Relaxed point defects in Ag2HgGeSe3S (Cm)

Each is one defect in a periodic cell, named by the atoms that it adds and removes. Nearby atoms may have rearranged, and its site needn't be the most stable one. Unless it was free, the lattice is the bulk crystal's, which may come from another functional.

Pd in place of one Ag atom (Ag11Ge6Hg6PdS6Se18, charge +1), loosely relaxed in r2SCAN+rVV10:
48
Lattice="4.0566 -8.2176 -5.9026 4.1651 -8.2176 5.9157 -8.2217 -8.2176 -0.0131" pbc="T T T"
S -4.115 -16.319 -4.251
S -0.173 -12.382 -4.342
Ge -2.024 -12.406 -3.104
Ge 2.162 -8.156 -3.053
Hg -5.994 -12.299 -2.975
Hg 2.247 -12.342 -3.038
Hg -1.727 -8.188 -3.042
Hg -1.634 -16.425 -2.923
Se -2.184 -10.468 -1.708
Se 1.927 -10.08 -1.654
Se -2.197 -18.652 -1.603
Se 1.936 -18.321 -1.601
Se 1.989 -14.567 -1.599
Se -2.153 -14.215 -1.564
Se -6.275 -10.08 -1.599
Se 1.933 -6.326 -1.565
Se -2.2 -5.992 -1.617
Se 6.189 -14.119 -1.549
Ag -4.393 -5.975 -0.104
Ag 3.937 -18.713 -0.008
Ag -0.192 -18.362 0.024
Ag -0.117 -14.623 0.033
Ag -4.29 -14.194 0.045
Ag 4.016 -14.186 -0.029
Ag 3.866 -10.499 -0.025
Ag -4.24 -10.447 -0.032
Ag -0.196 -10.087 -0.022
Ag -0.217 -6.349 0.015
Pd -0.281 -22.885 0.124
Ag -0.154 -1.723 0.081
Se 0.193 -20.717 1.242
Se -3.748 -16.479 1.277
Se 4.528 -16.44 1.276
Se 0.337 -12.328 1.311
Se -3.709 -8.196 1.282
Se 0.316 -4.058 1.277
S -0.035 -16.506 1.608
S -4.166 -12.288 1.595
S 4.028 -12.331 1.609
S -0.027 -8.224 1.606
Ge -1.913 -16.446 2.829
Ge -6.033 -12.267 2.797
Ge -1.883 -8.228 2.841
Hg -1.733 -12.39 2.948
Ge 2.188 -12.314 2.858
Hg 2.407 -8.182 2.929
Se -2.277 -14.615 4.317
Se 2.032 -10.436 4.33

Pd in place of one Ag atom (Ag11Ge6Hg6PdS6Se18, charge +3), loosely relaxed in r2SCAN+rVV10:
48
Lattice="4.0566 -8.2176 -5.9026 4.1651 -8.2176 5.9157 -8.2217 -8.2176 -0.0131" pbc="T T T"
S -4.124 -16.329 -4.3
S -0.123 -12.358 -4.319
Ge -2.01 -12.376 -3.124
Ge 2.177 -8.147 -3.071
Hg -5.942 -12.282 -3.017
Hg 2.294 -12.298 -2.989
Hg -1.757 -8.175 -2.997
Hg -1.664 -16.429 -2.935
Se -2.163 -10.466 -1.685
Se -2.154 -18.655 -1.584
Se 1.96 -18.252 -1.571
Se 2.029 -14.543 -1.574
Se -2.13 -14.2 -1.583
Se 6.203 -14.135 -1.634
Se -6.27 -10.082 -1.596
Se 1.932 -10.042 -1.636
Se 1.959 -6.295 -1.589
Se -2.209 -5.964 -1.597
Ag 3.89 -10.512 -0.053
Ag -4.397 -5.927 -0.089
Pd -0.344 -22.875 0.022
Ag 3.933 -18.699 0.027
Ag -0.168 -18.296 0.049
Ag -0.135 -14.587 0.02
Ag -4.264 -14.189 0.014
Ag 4.091 -14.174 -0.044
Ag -4.237 -10.387 -0.039
Ag -0.204 -10.088 -0.002
Ag -0.196 -6.335 -0.032
Ag -0.189 -1.752 0.039
Se 0.249 -20.67 1.207
Se -3.752 -16.471 1.237
Se 4.495 -16.416 1.295
Se 0.278 -12.322 1.344
Se -3.719 -8.159 1.287
Se 0.317 -4.06 1.276
S -4.149 -12.269 1.548
S -0.059 -16.442 1.644
S 4.037 -12.318 1.612
S -0.017 -8.194 1.577
Ge -1.961 -16.449 2.827
Ge 2.174 -12.309 2.838
Ge -6.007 -12.229 2.755
Ge -1.868 -8.182 2.83
Hg 2.395 -8.251 2.856
Hg -1.804 -12.333 2.98
Se 2.009 -10.437 4.32
Se -2.301 -14.613 4.399

Pd in place of one Ag atom (Ag11Ge6Hg6PdS6Se18, charge -1), loosely relaxed in r2SCAN+rVV10:
48
Lattice="4.0566 -8.2176 -5.9026 4.1651 -8.2176 5.9157 -8.2217 -8.2176 -0.0131" pbc="T T T"
S -0.102 -12.333 -4.316
S 4.005 -8.133 -4.312
Hg -5.826 -12.306 -3.126
Ge -1.999 -12.289 -3.121
Hg 2.3 -12.27 -3.052
Ge 2.159 -8.203 -3.051
Hg -1.829 -16.34 -3.009
Hg -1.774 -8.157 -3.038
Se -6.261 -10.13 -1.667
Se -2.122 -18.616 -1.627
Se 1.87 -18.297 -1.587
Se 1.951 -14.529 -1.633
Se -2.125 -14.122 -1.568
Se -2.171 -10.4 -1.641
Se 1.918 -10.08 -1.58
Se 1.889 -6.303 -1.641
Se -2.177 -5.952 -1.597
Se 6.048 -14.122 -1.506
Pd -0.238 -23.111 -0.221
Ag 3.899 -18.728 -0.058
Ag -4.328 -14.187 -0.064
Ag 3.96 -10.496 -0.056
Ag -0.132 -14.644 0.007
Ag -4.286 -10.546 -0.029
Ag -0.212 -10.089 0.041
Ag -0.194 -6.376 0.043
Ag -4.331 -6.008 -0.007
Ag -0.154 -1.754 -0.034
Ag 3.882 -14.202 0.064
Ag -0.209 -18.603 0.174
Se 0.367 -20.933 1.202
Se 4.491 -16.475 1.297
Se -3.731 -16.449 1.285
Se 0.359 -12.36 1.315
Se -3.756 -8.256 1.299
Se 0.356 -4.06 1.274
S -0.032 -16.543 1.563
S -4.172 -12.37 1.624
S 4.046 -12.307 1.625
S -0.034 -8.229 1.664
Ge -1.879 -16.444 2.819
Ge -6.041 -12.307 2.844
Ge 2.195 -12.294 2.859
Ge -1.918 -8.215 2.85
Hg -1.732 -12.338 2.952
Hg 2.488 -8.094 3.004
Se -2.179 -14.602 4.306
Se 1.999 -10.41 4.287

Pd in place of one Ag atom (Ag11Ge6Hg6PdS6Se18, atomic moments summing to 0.8 μB), loosely relaxed in r2SCAN+rVV10:
48
Lattice="4.0566 -8.2176 -5.9026 4.1651 -8.2176 5.9157 -8.2217 -8.2176 -0.0131" pbc="T T T"
S -0.153 -12.369 -4.33
S -4.152 -16.355 -4.242
Ge -2.01 -12.375 -3.096
Hg 2.266 -12.329 -3.053
Hg -1.688 -16.424 -2.95
Hg -5.943 -12.314 -3.007
Hg -1.753 -8.188 -3.049
Ge 2.159 -8.185 -3.036
Se -2.18 -10.456 -1.682
Se -2.186 -18.655 -1.605
Se 1.934 -18.312 -1.605
Se 1.972 -14.556 -1.605
Se -2.16 -14.202 -1.576
Se -6.275 -10.091 -1.616
Se 1.908 -10.093 -1.627
Se 1.924 -6.33 -1.575
Se -2.196 -5.983 -1.614
Se 6.166 -14.137 -1.536
Ag -4.388 -5.967 -0.099
Ag 3.936 -18.708 -0.01
Ag -0.187 -18.375 0.031
Ag -0.138 -14.615 0.01
Ag -4.297 -14.192 0.028
Ag 3.989 -14.179 -0.022
Ag -4.26 -10.457 -0.028
Ag 3.881 -10.507 -0.033
Ag -0.213 -10.088 0.006
Ag -0.218 -6.344 0.016
Ag -0.154 -1.739 0.045
Pd -0.232 -22.902 0.1
Se 0.266 -20.707 1.251
Se -3.741 -16.478 1.277
Se 4.517 -16.442 1.295
Se 0.353 -12.336 1.316
Se -3.721 -8.195 1.288
Se 0.341 -4.066 1.287
S -0.043 -16.488 1.602
S -4.168 -12.299 1.603
S 4.04 -12.332 1.62
S -0.038 -8.217 1.614
Ge -1.91 -16.437 2.834
Ge -6.028 -12.295 2.822
Ge -1.896 -8.218 2.846
Hg -1.73 -12.385 2.942
Ge 2.194 -12.312 2.861
Hg 2.402 -8.16 2.92
Se -2.264 -14.6 4.315
Se 2.025 -10.43 4.315

Pd in place of one Ag atom (Ag11Ge6Hg6PdS6Se18, charge +2, atomic moments summing to 0.8 μB), relaxed in r2SCAN+rVV10:
48
Lattice="4.0566 -8.2176 -5.9026 4.1651 -8.2176 5.9157 -8.2217 -8.2176 -0.0131" pbc="T T T"
S -4.138 -16.35 -4.274
S -0.142 -12.378 -4.326
Ge -1.999 -12.402 -3.095
Ge 2.155 -8.169 -3.067
Hg -5.945 -12.314 -3.001
Hg 2.271 -12.327 -3.021
Hg -1.736 -8.212 -3.02
Hg -1.665 -16.453 -2.923
Se -2.188 -10.479 -1.684
Se -2.182 -18.68 -1.586
Se 1.935 -18.302 -1.573
Se 1.995 -14.561 -1.589
Se -2.142 -14.23 -1.57
Se 6.189 -14.169 -1.583
Se -6.283 -10.108 -1.596
Se 1.914 -10.076 -1.646
Se 1.939 -6.326 -1.582
Se -2.198 -6.005 -1.608
Ag -4.353 -5.987 -0.068
Pd -0.258 -22.876 0.044
Ag 3.93 -18.714 0.014
Ag -0.131 -14.629 0.04
Ag -4.285 -14.197 0.023
Ag 4.024 -14.171 -0.027
Ag -4.257 -10.453 -0.023
Ag 3.864 -10.514 -0.04
Ag -0.212 -10.108 -0.004
Ag -0.203 -6.37 0.003
Ag -0.194 -18.344 0.054
Ag -0.171 -1.766 0.065
Se 0.259 -20.697 1.229
Se -3.77 -16.483 1.259
Se 4.502 -16.433 1.276
Se 0.312 -12.347 1.329
Se -3.724 -8.215 1.294
Se 0.321 -4.086 1.277
S -0.069 -16.489 1.649
S -4.16 -12.307 1.587
S 4.035 -12.324 1.62
S -0.036 -8.234 1.601
Ge -1.965 -16.47 2.836
Ge -6.023 -12.281 2.791
Ge -1.887 -8.221 2.848
Ge 2.182 -12.328 2.857
Hg 2.388 -8.244 2.899
Hg -1.762 -12.352 2.959
Se 2.014 -10.458 4.334
Se -2.256 -14.608 4.371

Au in place of one Ag atom (Ag11AuGe6Hg6S6Se18), loosely relaxed in r2SCAN+rVV10:
48
Lattice="4.0566 -8.2176 -5.9026 4.1651 -8.2176 5.9157 -8.2217 -8.2176 -0.0131" pbc="T T T"
S -0.093 -12.331 -4.298
S 4.023 -8.196 -4.265
Hg -5.835 -12.286 -3.105
Ge -1.955 -12.306 -3.074
Ge 2.123 -8.184 -3.063
Hg -1.733 -16.348 -2.979
Hg 2.323 -12.26 -3.035
Hg -1.793 -8.152 -3.048
Se -2.179 -10.413 -1.652
Se -2.134 -18.623 -1.622
Se 1.877 -18.276 -1.579
Se 1.959 -14.521 -1.635
Se -2.14 -14.152 -1.564
Se 5.982 -14.182 -1.596
Se -6.267 -10.105 -1.645
Se 1.945 -10.055 -1.595
Se 1.901 -6.292 -1.649
Se -2.181 -5.957 -1.595
Au -0.332 -23.207 -0.226
Ag 3.898 -18.754 -0.062
Ag -0.13 -14.621 -0.001
Ag -4.334 -14.201 -0.048
Ag -4.286 -10.54 -0.03
Ag 3.956 -10.498 -0.034
Ag -0.197 -10.118 -0.006
Ag -0.189 -6.386 0.009
Ag -4.312 -5.999 0.018
Ag -0.15 -1.835 -0.004
Ag -0.212 -18.495 0.143
Ag 3.871 -14.211 0.092
Se 0.421 -20.767 1.265
Se 4.477 -16.491 1.286
Se -3.736 -16.445 1.284
Se 0.359 -12.353 1.323
Se -3.733 -8.259 1.289
Se 0.384 -4.111 1.299
S -0.06 -16.489 1.593
S -4.157 -12.368 1.613
S 4.05 -12.31 1.634
S -0.056 -8.25 1.612
Ge -1.906 -16.426 2.841
Ge -6.008 -12.294 2.844
Hg -1.741 -12.272 2.918
Ge 2.197 -12.298 2.867
Ge -1.907 -8.205 2.85
Hg 2.389 -8.192 2.876
Se -2.143 -14.557 4.305
Se 2.002 -10.422 4.31

Au in place of one Ag atom (Ag11AuGe6Hg6S6Se18, charge +4), loosely relaxed in r2SCAN+rVV10:
48
Lattice="4.0566 -8.2176 -5.9026 4.1651 -8.2176 5.9157 -8.2217 -8.2176 -0.0131" pbc="T T T"
S 2.499 -9.713 -5.135
S 3.343 -8.153 -4.128
Hg -1.23 -17.401 -2.926
Hg -2.577 -8.819 -2.821
Ge 1.591 -8.158 -2.655
Hg 2.631 -12.585 -2.603
Ge -2.962 -12.545 -2.551
Se -2.391 -14.721 -2.163
Se -5.867 -10.314 -1.789
Se -1.855 -6.183 -1.771
Se 2.327 -18.321 -1.587
Se 6.287 -14.625 -1.64
Se 1.617 -10.232 -1.536
Se -1.928 -10.821 -1.36
Se 1.859 -14.645 -1.32
Se 1.934 -6.304 -1.258
Se -1.916 -19.079 -1.194
Ag -4.161 -6.424 -0.866
Ag 0.166 -2.556 -0.715
Ag 4.512 -17.786 -0.316
Ag -0.659 -14.539 -0.316
Ag 3.841 -10.326 -0.291
Ag 4.252 -14.375 -0.115
Ag -3.787 -14.044 -0.085
Ag 0.301 -17.886 -0.046
Ag -4.056 -10.127 0.184
Ag -0.229 -5.477 0.162
Ag 0.049 -9.968 0.555
Au -0.734 -22.491 0.654
Se -3.766 -16.438 1.181
Se -0.03 -12.463 1.241
S 3.78 -12.338 1.301
Se 0.052 -20.291 1.384
Se -3.762 -7.887 1.459
S -0.213 -7.757 1.491
S -4.127 -12.281 1.636
Se 3.898 -16.329 1.669
S -0.255 -16.164 1.653
Se 0.486 -3.619 1.764
Hg 2.134 -8.44 2.335
Ge 1.935 -12.66 2.566
Hg 5.738 -12.651 2.836
Ge -2.108 -16.545 2.899
Ge -1.859 -8.134 2.946
Hg -1.946 -12.788 3.036
Ge -5.849 -12.611 3.033
Se 2.053 -10.67 3.87
Se -2.434 -14.846 4.586

Nb in place of one Ag atom (Ag11Ge6Hg6NbS6Se18, charge +4), loosely relaxed in r2SCAN+rVV10:
48
Lattice="4.0566 -8.2176 -5.9026 4.1651 -8.2176 5.9157 -8.2217 -8.2176 -0.0131" pbc="T T T"
S 3.842 -7.958 -4.444
S -0.079 -12.466 -4.335
Hg 2.355 -12.252 -3.096
Ge -1.841 -12.376 -3.031
Hg -1.901 -8.192 -3.032
Ge 1.921 -8.151 -3.041
Hg -1.421 -16.399 -2.86
Se -2.055 -10.491 -1.653
Se 1.966 -10.068 -1.667
Se -2.328 -18.571 -1.619
Se 2.058 -14.432 -1.606
Se -2.232 -14.237 -1.614
Se -6.131 -10.123 -1.578
Se 1.908 -18.135 -1.453
Se 1.923 -6.345 -1.519
Se -2.273 -6.067 -1.546
Se 6.307 -14.149 -1.443
Ag 3.942 -18.9 -0.089
Ag -0.134 -14.686 -0.141
Nb 0.051 -22.642 -0.043
Ag -0.359 -18.36 0.002
Ag 4.076 -14.427 -0.008
Ag -4.286 -14.069 0.021
Ag -4.072 -10.553 -0.019
Ag -0.067 -10.141 0.042
Ag -0.243 -6.304 0.013
Ag -4.489 -6.092 -0.025
Ag 0.079 -1.697 0.048
Ag 3.818 -10.399 0.123
Se 0.255 -20.603 1.338
Se 4.354 -16.623 1.297
Se -3.844 -16.362 1.321
Se 0.302 -12.447 1.305
Se -3.601 -8.272 1.277
Se 0.44 -4.058 1.276
S 3.876 -12.427 1.502
S -0.129 -16.476 1.581
S -0.007 -8.191 1.607
S -4.107 -12.309 1.698
Ge -1.982 -16.564 2.784
Ge -5.992 -12.167 2.835
Hg -1.677 -11.786 2.759
Hg 2.258 -8.645 2.759
Ge 2.106 -12.427 2.895
Ge -1.828 -8.114 2.899
Hg 5.873 -12.348 3.059
Se -2.194 -14.495 4.174
Se 2.122 -10.609 4.436

Nb in place of one Ag atom (Ag11Ge6Hg6NbS6Se18, charge +2, atomic moments summing to 1.7 μB), relaxed in r2SCAN+rVV10:
48
Lattice="4.0566 -8.2176 -5.9026 4.1651 -8.2176 5.9157 -8.2217 -8.2176 -0.0131" pbc="T T T"
S -0.125 -12.413 -4.301
S 3.971 -8.061 -4.338
Hg 2.331 -12.297 -3.084
Ge 2.05 -8.166 -3.064
Ge -1.944 -12.366 -3.037
Hg -1.841 -8.222 -3.032
Hg 2.026 -4.133 -2.952
Hg -1.54 -16.42 -2.855
Se 1.913 -10.079 -1.671
Se -2.281 -18.649 -1.633
Se 2.009 -14.495 -1.605
Se -2.207 -14.226 -1.584
Se 6.198 -14.24 -1.575
Se -2.113 -10.476 -1.626
Se -6.216 -10.088 -1.596
Se -2.225 -6.043 -1.577
Se 1.952 -18.207 -1.499
Se 1.93 -6.356 -1.539
Ag -0.286 -18.271 -0.067
Ag -0.136 -14.652 -0.066
Nb -0.007 -22.653 -0.009
Ag 3.96 -18.785 0.007
Ag 4.043 -14.274 -0.034
Ag -4.182 -10.465 -0.032
Ag 3.806 -10.524 0.009
Ag -0.229 -6.32 0.014
Ag -4.379 -6.023 -0.016
Ag -0.045 -1.743 0.034
Ag -4.294 -14.198 0.057
Ag -0.133 -10.127 0.063
Se 0.25 -20.521 1.337
Se -3.8 -16.485 1.26
Se 4.421 -16.495 1.299
Se 0.319 -12.409 1.331
Se -3.667 -8.237 1.312
Se 0.408 -4.077 1.28
S -0.096 -16.469 1.612
S 3.959 -12.389 1.583
S -4.145 -12.303 1.605
S -0.023 -8.199 1.612
Ge -1.978 -16.5 2.786
Ge -5.999 -12.279 2.828
Hg -1.786 -12.018 2.79
Hg 2.318 -8.426 2.837
Ge 2.147 -12.385 2.895
Ge -1.855 -8.166 2.879
Se -2.143 -14.519 4.242
Se 2.059 -10.538 4.393

Nb in place of one Ag atom (Ag11Ge6Hg6NbS6Se18), loosely relaxed in r2SCAN+rVV10:
48
Lattice="4.0566 -8.2176 -5.9026 4.1651 -8.2176 5.9157 -8.2217 -8.2176 -0.0131" pbc="T T T"
S -3.556 -16.292 -4.766
S -0.195 -12.496 -4.248
Ge 2.38 -8.349 -3.077
Hg 2.317 -12.118 -3.04
Ge -1.982 -12.344 -2.946
Hg -1.533 -16.385 -2.79
Hg 2.002 -4.274 -2.719
Se -2.29 -18.625 -1.685
Se 2.161 -14.411 -1.555
Se -2.141 -10.392 -1.64
Se -6.015 -10.115 -1.642
Se -2.339 -6.046 -1.585
Se 2.053 -18.228 -1.544
Se -2.251 -14.177 -1.477
Se 1.691 -10.116 -1.494
Se 1.845 -6.509 -1.489
Se 6.475 -14.598 -1.173
Ag -0.028 -1.81 -0.291
Ag -0.22 -18.43 -0.192
Ag -0.064 -14.677 -0.17
Ag 3.787 -10.707 -0.164
Ag -4.641 -5.809 -0.208
Nb 0.343 -22.643 -0.052
Ag -0.33 -6.241 0.025
Ag -4.436 -14.284 0.132
Ag 4.122 -14.256 0.115
Ag 3.972 -18.753 0.192
Ag -4.064 -10.202 0.164
Ag -0.336 -10.11 0.241
Se -3.799 -16.619 1.186
Se 0.201 -3.95 1.167
Se 0.301 -12.44 1.316
Se 0.24 -20.563 1.42
Se 4.516 -16.5 1.397
Se -3.615 -7.966 1.39
S -0.048 -16.545 1.464
S -4.302 -12.254 1.498
S 0 -8.108 1.645
S 3.982 -12.332 1.686
Hg -1.988 -11.855 2.472
Ge -1.913 -16.601 2.659
Hg 2.35 -16.375 2.779
Hg 2.378 -8.41 2.807
Ge 2.097 -12.378 2.9
Ge 2.029 -4.259 2.882
Ge -1.811 -8.093 2.951
Se -2.156 -14.456 3.878
Se 1.925 -10.503 4.353

Nb in place of one Ag atom (Ag11Ge6Hg6NbS6Se18, charge -2), loosely relaxed in r2SCAN+rVV10:
48
Lattice="4.0566 -8.2176 -5.9026 4.1651 -8.2176 5.9157 -8.2217 -8.2176 -0.0131" pbc="T T T"
S -3.314 -16.092 -4.772
S -0.25 -12.387 -4.198
Hg 2.225 -12.278 -3.209
Ge 2.403 -8.594 -3.157
Ge -2.22 -12.074 -2.99
Hg 2.186 -4.483 -2.831
Hg -1.656 -8.3 -2.707
Hg -1.532 -16.055 -2.618
Se -2.395 -18.469 -1.885
Se -6.204 -10.254 -1.691
Se 2.073 -18.274 -1.616
Se 2.098 -14.44 -1.522
Se 1.738 -10.305 -1.508
Se 2.031 -6.686 -1.527
Se -2.398 -6.042 -1.462
Se -2.058 -13.906 -1.308
Se 6.325 -14.91 -1.212
Se -2.066 -10.346 -1.201
Ag -0.289 -18.267 -0.438
Nb 0.302 -22.694 -0.309
Ag 3.883 -10.862 -0.167
Ag -4.788 -5.602 -0.206
Ag -0.177 -6.327 -0.144
Ag -0.107 -1.633 -0.017
Ag 0.023 -14.832 0.052
Ag -4.264 -14.294 0.101
Ag 4.084 -14.179 0.098
Ag -4.361 -9.991 0.135
Ag 3.941 -18.636 0.241
Ag -0.057 -9.987 0.44
Se -0.142 -20.668 0.905
Se -3.71 -16.681 1.103
Se 0.197 -3.987 1.084
Se 0.325 -12.451 1.358
S -4.414 -12.194 1.388
Se -3.64 -7.879 1.449
Se 4.413 -16.418 1.498
S 0.056 -16.772 1.57
S 3.986 -12.368 1.79
S 0.083 -7.944 1.764
Hg -2.103 -11.778 2.242
Ge -1.87 -16.714 2.648
Hg 2.532 -8.571 2.76
Ge -1.812 -8.088 2.947
Ge 1.96 -4.226 2.89
Ge 2.079 -12.437 2.981
Se -2.098 -14.469 3.702
Se 1.938 -10.542 4.398

Nb in place of one Ag atom (Ag11Ge6Hg6NbS6Se18, charge -1, atomic moments summing to 0.8 μB), loosely relaxed in r2SCAN+rVV10:
48
Lattice="4.0566 -8.2176 -5.9026 4.1651 -8.2176 5.9157 -8.2217 -8.2176 -0.0131" pbc="T T T"
S -3.3 -16.231 -4.764
S -0.209 -12.481 -4.263
Ge 2.353 -8.515 -3.196
Hg 2.317 -12.175 -3.057
Ge -1.999 -12.333 -2.952
Hg -1.885 -8.247 -3.029
Hg -1.484 -16.39 -2.692
Hg 2.086 -4.373 -2.72
Se -2.311 -18.675 -1.726
Se -6.156 -10.142 -1.68
Se 2.045 -18.282 -1.605
Se 1.913 -6.641 -1.551
Se -2.292 -6.038 -1.554
Se 2.169 -14.44 -1.537
Se -2.259 -10.443 -1.538
Se 1.676 -10.198 -1.495
Se -2.19 -14.153 -1.434
Se 6.507 -14.58 -0.972
Ag -4.632 -5.686 -0.311
Ag -0.223 -18.539 -0.245
Ag -0.118 -1.68 -0.165
Nb 0.527 -22.632 -0.098
Ag -0.002 -14.699 -0.096
Ag 3.802 -10.703 -0.142
Ag -0.204 -6.288 -0.001
Ag -4.422 -14.283 0.104
Ag 4.12 -14.182 0.145
Ag 3.953 -18.713 0.191
Ag -0.341 -10.055 0.22
Ag -4.323 -10.006 0.192
Se 0.149 -3.932 1.102
Se -3.838 -16.608 1.212
Se 0.33 -12.424 1.312
Se 0.244 -20.627 1.419
S -0.061 -16.651 1.431
Se 4.381 -16.475 1.425
S -4.371 -12.197 1.392
Se -3.601 -7.878 1.425
S 4 -12.3 1.742
S 0.049 -8.113 1.689
Hg -2.056 -11.808 2.285
Ge -1.923 -16.634 2.623
Ge 1.977 -4.335 2.831
Ge 2.096 -12.363 2.924
Hg 2.431 -8.217 2.995
Ge -1.785 -8.108 2.953
Se -2.086 -14.431 3.715
Se 1.897 -10.481 4.352

Nb in place of one Ag atom (Ag11Ge6Hg6NbS6Se18, charge +1, atomic moments summing to 0.8 μB), loosely relaxed in r2SCAN+rVV10:
48
Lattice="4.0566 -8.2176 -5.9026 4.1651 -8.2176 5.9157 -8.2217 -8.2176 -0.0131" pbc="T T T"
S -4.167 -16.338 -4.332
S -0.134 -12.404 -4.261
Hg 2.38 -12.259 -3.156
Hg -1.83 -8.228 -3.066
Ge 2.085 -8.195 -3.059
Ge -1.952 -12.353 -2.994
Hg -6.158 -12.358 -2.868
Hg -1.568 -16.437 -2.824
Se -2.254 -18.685 -1.695
Se 1.869 -10.095 -1.66
Se 1.987 -18.214 -1.564
Se 2.059 -14.441 -1.608
Se -2.213 -14.218 -1.557
Se -2.122 -10.441 -1.609
Se -6.146 -10.056 -1.586
Se -2.249 -6.048 -1.613
Se 1.934 -6.391 -1.52
Se 6.341 -14.486 -1.242
Ag -0.252 -18.356 -0.15
Ag -0.117 -14.672 -0.098
Ag 3.844 -10.641 -0.131
Ag -4.429 -5.894 -0.087
Ag -0.089 -1.665 -0.13
Ag 3.937 -18.8 0.025
Ag -0.257 -6.245 0.017
Nb 0.143 -22.711 0.066
Ag -4.312 -14.279 0.131
Ag 3.998 -14.246 0.057
Ag -4.15 -10.326 0.059
Ag -0.17 -10.085 0.107
Se 0.344 -3.958 1.144
Se -3.763 -16.593 1.212
Se 4.455 -16.512 1.3
Se 0.365 -12.405 1.276
Se -3.673 -8.096 1.34
Se 0.25 -20.565 1.361
S -0.042 -16.534 1.524
S -4.165 -12.281 1.528
S 4.004 -12.346 1.63
S -0.001 -8.133 1.613
Hg -1.844 -11.997 2.605
Ge -1.918 -16.507 2.726
Ge -6.061 -12.467 2.818
Hg 2.396 -8.363 2.838
Ge 2.15 -12.378 2.88
Ge -1.835 -8.119 2.879
Se -2.148 -14.486 4.166
Se 1.989 -10.516 4.334

Nb in place of one Ag atom (Ag11Ge6Hg6NbS6Se18, charge +3, atomic moments summing to 0.8 μB), loosely relaxed in r2SCAN+rVV10:
48
Lattice="4.0566 -8.2176 -5.9026 4.1651 -8.2176 5.9157 -8.2217 -8.2176 -0.0131" pbc="T T T"
S 3.931 -7.986 -4.353
S -0.098 -12.446 -4.316
Hg 2.346 -12.269 -3.079
Ge 1.988 -8.155 -3.059
Ge -1.895 -12.392 -3.039
Hg -1.863 -8.205 -3.033
Hg -1.464 -16.423 -2.819
Se -2.093 -10.493 -1.656
Se 1.948 -10.066 -1.659
Se -2.302 -18.617 -1.617
Se 2.056 -14.471 -1.604
Se -2.187 -14.239 -1.584
Se 6.284 -14.243 -1.569
Se -6.18 -10.076 -1.557
Se -2.277 -6.064 -1.563
Se 1.918 -18.169 -1.468
Se 1.903 -6.36 -1.518
Ag 3.942 -18.865 -0.057
Ag -0.106 -14.703 -0.084
Nb 0.009 -22.643 -0.019
Ag -0.327 -18.373 -0.003
Ag 4.099 -14.359 -0.025
Ag -4.294 -14.114 0.002
Ag -4.117 -10.53 -0.035
Ag -0.111 -10.151 0.04
Ag -0.268 -6.303 0.029
Ag -4.461 -6.088 0.009
Ag 3.813 -10.455 0.081
Ag -0.006 -1.69 0.059
Se 4.391 -16.572 1.292
Se -3.813 -16.406 1.269
Se 0.307 -12.44 1.321
Se -3.639 -8.273 1.313
Se 0.421 -4.054 1.282
Se 0.217 -20.606 1.393
S 3.917 -12.418 1.538
S -0.109 -16.507 1.603
S -0.015 -8.209 1.594
S -4.128 -12.313 1.653
Ge -1.986 -16.536 2.777
Ge -5.996 -12.228 2.84
Hg -1.74 -11.884 2.767
Hg 2.294 -8.574 2.752
Ge 2.127 -12.419 2.897
Ge -1.833 -8.146 2.886
Hg 6.005 -12.331 3.049
Se -2.184 -14.506 4.202
Se 2.088 -10.576 4.413

Ti in place of one Ag atom (Ag11Ge6Hg6S6Se18Ti, charge +3), relaxed in r2SCAN+rVV10:
48
Lattice="4.0566 -8.2176 -5.9026 4.1651 -8.2176 5.9157 -8.2217 -8.2176 -0.0131" pbc="T T T"
S 3.892 -7.963 -4.43
S -0.096 -12.422 -4.317
Hg 2.356 -12.283 -3.053
Ge 1.983 -8.144 -3.088
Ge -1.894 -12.385 -3.045
Hg -1.857 -8.206 -3.017
Hg -1.487 -16.4 -2.898
Se -2.128 -10.499 -1.654
Se 1.956 -10.05 -1.68
Se -2.28 -18.592 -1.636
Se 2.024 -14.479 -1.596
Se -2.193 -14.237 -1.597
Se -6.189 -10.115 -1.569
Se 1.931 -6.341 -1.556
Se -2.253 -6.046 -1.57
Se 1.89 -18.169 -1.48
Se 6.306 -14.192 -1.485
Ag 3.926 -18.854 -0.079
Ag -0.133 -14.663 -0.052
Ti 0.033 -22.641 -0.028
Ag -0.345 -18.341 0.034
Ag 4.078 -14.348 -0.041
Ag -4.285 -14.155 0.015
Ag -4.15 -10.498 0.004
Ag -0.121 -10.122 0.008
Ag -0.226 -6.342 -0.017
Ag -4.449 -6.017 -0.043
Ag 3.832 -10.446 0.052
Ag 0.026 -1.755 0.101
Se 0.251 -20.612 1.327
Se 4.372 -16.564 1.281
Se -3.836 -16.419 1.317
Se 0.323 -12.4 1.32
Se -3.624 -8.229 1.271
Se 0.437 -4.109 1.313
S 3.926 -12.401 1.529
S -0.128 -16.47 1.631
S -4.12 -12.326 1.645
S -0.014 -8.204 1.607
Ge -1.998 -16.537 2.813
Hg -1.733 -11.9 2.775
Hg 2.267 -8.533 2.82
Ge 2.146 -12.394 2.895
Ge -5.971 -12.231 2.857
Ge -1.847 -8.145 2.882
Hg 6.081 -12.337 2.961
Se -2.217 -14.516 4.228
Se 2.103 -10.575 4.438
